Relaxed surfaces of Ca3Al2Te2O12 (P1)

Miller indices refer to the conventional cell with roughly a = 5.3 Å, b = 5.3 Å, c = 7.5 Å, alpha = 90.0°, beta = 90.2°, gamma = 90.2°. A slab's termination, or an adsorbate's site, needn't be the most stable one. Unless it was free, the lattice is the bulk crystal's, which may come from another functional.

A (001) slab (8 Al, 12 Ca, 48 O and 8 Te atoms), relaxed in r2SCAN with the first 30 atoms held:
76
Lattice="7.4902 0 0 0.0348 7.5229 0 0 0 30.1145" pbc="T T F"
O 1.865 3.543 12.815
O 5.627 7.304 12.815
O 7.224 1.863 12.907
O 3.496 5.625 12.907
Al 3.708 3.728 13.232
Te 7.486 3.754 13.224
Te 3.758 7.515 13.224
Al 7.47 7.489 13.232
O 4.076 1.868 13.349
O 0.348 5.629 13.349
O 1.84 0.194 13.393
O 5.603 3.956 13.393
O 7.11 0.18 15.048
O 3.382 3.942 15.048
Ca 5.686 2.036 15.066
O 0.201 3.461 15.065
Ca 1.959 5.797 15.066
O 3.964 7.222 15.065
O 1.821 0.19 16.714
O 5.583 3.952 16.714
O 4.036 1.849 16.761
O 0.308 5.61 16.761
Te 3.697 3.727 16.89
Al 7.464 3.753 16.88
Al 3.736 7.515 16.88
Te 7.46 7.488 16.89
O 7.192 1.863 17.196
O 3.464 5.625 17.196
O 1.836 3.538 17.295
O 5.599 7.299 17.295
O 3.717 3.637 7.404
O 7.031 0.284 7.454
Ca 5.635 2.079 7.588
O 5.7 3.906 9.126
O 1.879 0.245 9.195
O 4.065 1.751 9.223
Te 3.708 3.733 9.222
O 0.295 5.575 9.221
Te 7.505 7.456 9.203
Al 3.692 7.488 9.538
O 7.238 1.924 9.553
Al 7.478 3.802 9.556
O 3.568 5.638 9.619
O 1.833 3.533 9.664
O 5.588 7.291 9.687
Ca 5.533 1.729 11.216
Ca 1.675 1.753 11.231
O 4.017 3.558 11.173
Ca 5.462 5.533 11.238
Ca 1.792 5.556 11.226
O 0.255 7.36 11.203
O 3.461 0.236 11.331
O 7.25 4.027 11.334
O 4.008 3.546 18.781
O 0.258 7.342 18.786
O 3.452 0.199 18.935
Ca 5.486 1.729 18.875
Ca 1.703 1.802 18.906
O 7.238 3.995 18.912
Ca 1.748 5.506 18.869
Ca 5.453 5.548 18.905
O 1.868 3.615 20.444
O 7.243 1.851 20.487
O 3.442 5.566 20.537
O 5.604 7.342 20.469
Al 3.736 3.676 20.563
Al 7.442 7.514 20.566
Te 3.674 0.018 20.914
O 3.916 1.904 20.901
Te 7.396 3.744 20.893
O 5.511 4.025 20.919
O 0.207 5.715 20.87
O 1.711 0.163 20.992
Ca 1.861 5.657 22.455
O 0.367 3.807 22.663
O 3.697 7.107 22.69

A (001) slab (4 Al, 6 Ca, 24 O and 4 Te atoms), relaxed in r2SCAN with the first 17 atoms held:
38
Lattice="5.2957 0 0 -0.0233 5.3202 0 0 0 28.4408" pbc="T T F"
O 0.315 0.04 11.275
Ca 5.244 2.441 11.295
O 2.276 2.654 11.299
Ca 2.629 5.144 11.286
O 4.092 3.818 12.815
O 3.785 1.122 12.907
Te 2.626 2.639 13.224
Al 5.258 5.258 13.232
O 1.542 4.21 13.349
O 1.157 1.444 13.393
O 4.877 5.177 15.048
Ca 2.58 0.152 15.066
O 2.979 2.579 15.065
O 1.146 1.427 16.714
O 1.528 4.168 16.761
Al 2.611 2.623 16.88
Te 5.251 5.249 16.89
Ca 2.656 0.204 7.498
O 2.75 2.501 7.535
O 4.946 5.249 7.5
O 1.141 1.495 9.237
O 1.59 4.243 9.233
Al 2.647 2.646 9.329
Te 5.262 5.263 9.322
O 3.769 1.104 9.687
O 4.116 3.782 9.751
O 3.767 1.101 17.24
O 4.069 3.8 17.335
O 0.326 0.017 18.801
Ca 5.197 2.447 18.889
O 2.268 2.628 18.92
Ca 2.631 5.104 18.888
O 3.813 1.087 20.473
O 4.087 3.835 20.474
Al 5.269 5.245 20.607
Te 2.542 2.593 20.844
O 1.432 4.191 20.934
O 0.982 1.449 20.966

A (01-1) slab (6 Al, 9 Ca, 36 O and 6 Te atoms), relaxed in r2SCAN with the first 21 atoms held:
57
Lattice="5.2957 0 0 0.0395 9.2176 0 0 0 27.9755" pbc="T T F"
Al 0.018 3.05 11.764
Al 2.683 7.739 11.861
O 4.147 6.726 12.58
Ca 2.685 4.707 12.791
O 3.012 0.031 12.869
O 1.19 2.052 12.903
O 3.817 2.634 12.919
O 0.348 4.591 12.974
O 1.6 6.947 13.193
Te 2.659 1.502 13.978
Te 0.027 6.219 14.003
O 3.811 5.295 14.784
Ca 5.277 3.194 14.926
O 4.949 7.767 15.003
O 2.309 3.067 15.098
O 1.575 0.496 15.19
O 4.124 1.157 15.177
Ca 2.629 7.583 15.234
O 1.195 5.501 15.329
Al 5.33 9.206 16.115
Al 2.66 4.677 16.212
O 4.142 0.461 8.065
Al 2.919 1.627 8.129
O 3.231 3.21 8.424
Ca 2.683 7.511 8.45
O 1.269 5.187 8.636
O 3.888 5.752 8.712
O 0.463 7.749 8.681
O 1.531 0.954 8.805
Te 0.007 0.036 9.647
Te 2.711 4.625 9.595
Ca 0.045 6.153 10.369
O 3.766 8.419 10.396
O 4.849 1.634 10.559
O 1.62 3.517 10.848
O 4.121 4.188 10.884
O 2.322 6.167 10.866
Ca 2.566 1.42 11.006
O 1.217 8.723 11.062
O 4.141 3.637 16.856
Ca 2.668 1.696 17.146
O 3.626 8.827 17.201
O 3.349 6.242 17.299
O 0.347 1.44 17.406
O 0.929 7.777 17.355
O 1.576 3.954 17.562
Te 5.257 3.177 18.326
Al 5.299 6.445 18.446
Te 2.653 7.705 18.43
O 3.771 2.347 19.144
O 4.812 4.859 19.127
O 1.608 6.388 19.356
O 2.126 9.146 19.449
O 4.273 7.497 19.452
Ca 5.186 0.453 19.551
Ca 2.57 4.277 19.675
O 1.004 2.637 19.784

A (1-11) slab (8 Al, 12 Ca, 48 O and 8 Te atoms), relaxed in r2SCAN with the first 29 atoms held:
76
Lattice="7.4902 0 0 -3.7502 8.4248 0 0 0 27.8857" pbc="T T F"
O 3.37 3.453 11.627
Ca -2.065 7.543 11.908
Ca 1.742 7.534 11.905
O 0.189 3.253 12.065
O -1.919 4.948 12.362
O 7.211 0.61 12.531
Al -0.039 5.008 12.614
Te 3.685 5.005 12.642
O 4.063 1.007 12.724
O 1.824 5.283 12.992
Ca 5.674 2.618 13.341
O -0.275 6.876 13.255
O 3.978 6.655 13.644
O 1.828 0.298 14.241
Te 3.711 0.057 14.347
O 4.024 4.051 14.265
Al 7.423 0.053 14.373
O -0.311 4.447 14.446
O 1.83 8.022 14.353
O -0.393 1.774 14.993
Ca -2.021 5.855 15.271
Ca 1.663 5.863 15.274
O 3.916 1.573 15.431
O 1.809 3.269 15.728
O -0.301 7.355 15.897
Te -0.078 3.325 16.008
Al 3.689 3.328 15.98
O -3.449 7.752 16.09
O 5.551 3.603 16.358
O 1.602 3.212 7.337
O 5.813 2.861 7.402
Te 3.801 3.482 7.446
O -0.166 7.936 7.78
Al -0.093 3.52 7.858
O 3.74 7.992 7.854
O -0.299 5.182 8.25
Ca 5.496 0.682 8.412
Ca 1.8 0.836 8.41
O 3.814 4.997 8.528
O 3.595 2.314 8.934
O 1.827 6.616 9.078
Al 3.729 6.735 9.198
Te -0.088 6.751 9.235
O 0.297 2.646 9.379
O -1.944 6.989 9.618
O 7.16 0.111 10.013
Ca 1.945 4.358 9.979
O 0.246 8.378 10.331
O 1.857 1.309 10.926
O 5.586 2.027 10.906
O 0.242 5.755 10.885
Te -0.021 1.75 11.008
Al 3.716 1.702 11.026
O 3.456 6.091 11.06
O 3.466 5.219 16.547
Ca 1.946 0.898 16.706
O 0.277 4.939 17.023
O 0.245 2.251 17.544
O 1.787 7.075 17.545
O 3.33 2.724 17.736
Te 3.667 6.756 17.693
O -1.943 6.368 17.772
Al -0.082 6.703 17.761
O 3.398 0.071 18.488
O -3.674 8.292 18.864
Ca 1.564 4.157 18.967
Al -0.133 1.636 19.176
Te 3.648 1.771 19.299
O 3.358 5.755 19.285
O 0.167 5.99 19.438
O 5.469 1.203 19.589
Ca -1.85 4.749 19.551
O 1.797 1.759 19.754
Ca 1.778 7.389 19.914
O -0.328 3.176 19.987
O 3.914 3.257 20.346

A (11-1) slab (8 Al, 12 Ca, 48 O and 8 Te atoms), relaxed in r2SCAN with the first 29 atoms held:
76
Lattice="7.523 0 0 -3.7437 8.4073 0 0 0 28.2797" pbc="T T F"
O 1.866 1.643 11.824
O 0.213 8.221 11.988
Ca 5.541 4.114 12.149
Ca 1.779 4.133 12.208
O 7.239 0.079 12.488
O -0.199 2.802 12.967
O 1.896 6.348 13.031
Al 0 6.737 13.085
Te 3.788 6.744 13.118
O 3.977 2.282 13.224
O -1.858 7.009 13.371
O 4.046 4.914 13.758
Ca 2.061 0.854 14.054
O -0.16 5.118 14.226
O 1.896 3.43 14.461
O 0.237 7.72 14.712
Te -0.001 3.263 14.814
Al 3.787 3.264 14.837
O 3.585 7.206 14.976
O 5.645 3.301 15.182
O 0.212 1.472 15.346
Ca 1.797 5.772 15.507
Ca -1.966 5.791 15.566
O 3.495 1.737 15.846
O 3.58 4.461 16.325
O -1.848 8.007 16.389
Al 3.779 8.395 16.443
Te 0.044 8.403 16.476
O 0.233 3.94 16.582
O -0.091 1.561 7.301
O 1.996 0.064 7.734
O 0.056 4.287 8.071
Te -3.661 8.351 8.169
O 5.456 0.107 8.285
O 3.695 3.798 8.312
Ca 1.755 2.736 8.418
O 3.757 6.535 8.408
Al -0.124 8.271 8.515
Ca 5.664 2.659 8.593
O -0.115 6.836 9.415
O 3.412 1.256 9.584
Al 3.773 4.981 9.673
Te -0.019 5.014 9.773
O 0.164 0.481 9.927
O -1.896 4.682 9.857
O 1.9 5.238 9.991
O 0.284 3.158 10.396
Ca 2.028 7.508 10.649
O 5.62 1.747 11.024
O 3.6 3.482 10.96
O 3.95 6.087 11.344
Al 0.011 1.606 11.446
Te 3.74 1.624 11.434
O -0.141 5.481 11.668
O 5.648 0.297 16.839
O 0.346 6.592 17.096
Ca 5.962 2.568 17.361
O 3.636 6.816 17.646
O -1.817 5.117 17.903
O 0.213 1.087 18.076
Te 3.762 4.937 18.137
Al 0.074 5.063 18.139
O 1.892 4.815 18.338
O 3.477 0.336 18.42
O 4.097 3.127 18.556
Ca 1.843 7.459 19.027
Ca -1.86 7.093 19.29
Al 3.728 1.725 19.472
O -0.187 3.418 19.48
O 0.143 6.021 19.739
O 5.497 1.282 19.901
Te 0.073 1.553 19.865
O 3.772 5.477 19.944
O 2.133 2.038 20.288
Ca 1.651 4.452 20.515
O -3.505 8.224 20.528

A (-111) slab (8 Al, 12 Ca, 48 O and 8 Te atoms), relaxed in r2SCAN with the first 29 atoms held:
76
Lattice="7.4902 0 0 3.7052 8.4243 0 0 0 27.8909" pbc="T T F"
O 3.37 6.652 11.629
Ca 1.764 2.583 11.901
Ca 5.448 2.59 11.895
O 7.679 6.881 12.052
O 5.59 5.164 12.355
O 3.474 1.077 12.529
Al 3.695 5.122 12.631
Te 7.473 5.104 12.611
O 0.318 0.695 12.737
O 9.343 4.832 12.982
O 7.238 3.266 13.238
Ca 5.674 7.519 13.326
O 4.001 3.444 13.649
O 5.594 1.393 14.242
O 4.063 6.057 14.243
Al 7.474 1.63 14.345
Te 3.707 1.651 14.365
O 1.846 2.097 14.353
O 7.211 5.664 14.444
O 7.097 8.331 14.994
Ca 5.492 4.262 15.266
Ca 9.176 4.27 15.261
O 0.211 0.136 15.418
O 9.318 6.844 15.721
O 7.202 2.757 15.895
Te 3.711 6.783 15.977
Al 7.423 6.802 15.996
O 4.046 2.374 16.103
O 5.58 6.511 16.348
O 5.414 7.202 7.313
Te 7.402 6.635 7.395
O 9.611 6.866 7.371
O 3.841 2.332 7.684
O 7.424 2.158 7.883
Al 3.824 6.666 7.869
O 7.339 5.053 8.334
Ca 5.613 0.921 8.388
Ca 1.821 1.01 8.431
O 3.897 5.125 8.643
O 7.622 7.682 8.979
O 1.859 3.522 9.107
Al 7.438 3.405 9.198
O 3.57 7.863 9.179
Te 3.754 3.357 9.252
O 5.617 3.128 9.61
Ca 9.317 5.837 9.916
O 3.419 1.617 10.097
O 7.762 1.748 10.348
O 5.592 0.341 10.887
O 7.785 4.375 10.882
O 5.583 8.07 10.932
Al 3.719 0.003 10.99
Te 3.7 8.384 11.01
O 3.517 4.014 11.075
O 3.474 4.933 16.538
Ca 5.725 0.81 16.605
O 7.799 5.147 17.026
O 7.733 7.893 17.497
O 1.827 2.988 17.577
Al 3.679 3.435 17.689
Te 7.441 3.363 17.739
O 5.569 3.787 17.733
O 3.434 7.328 17.809
O 7.077 1.599 18.383
Ca 9.181 5.923 18.824
O 3.95 1.887 18.984
Ca 5.237 5.7 19.133
Te 3.715 0.04 19.225
Al 7.368 0.048 19.207
O 3.358 4.421 19.228
O 1.844 0.524 19.531
O 7.727 4.045 19.476
O 9.257 8.266 19.728
O 7.139 6.781 19.918
Ca 2.065 2.823 20.001
O 4.087 7.291 20.402
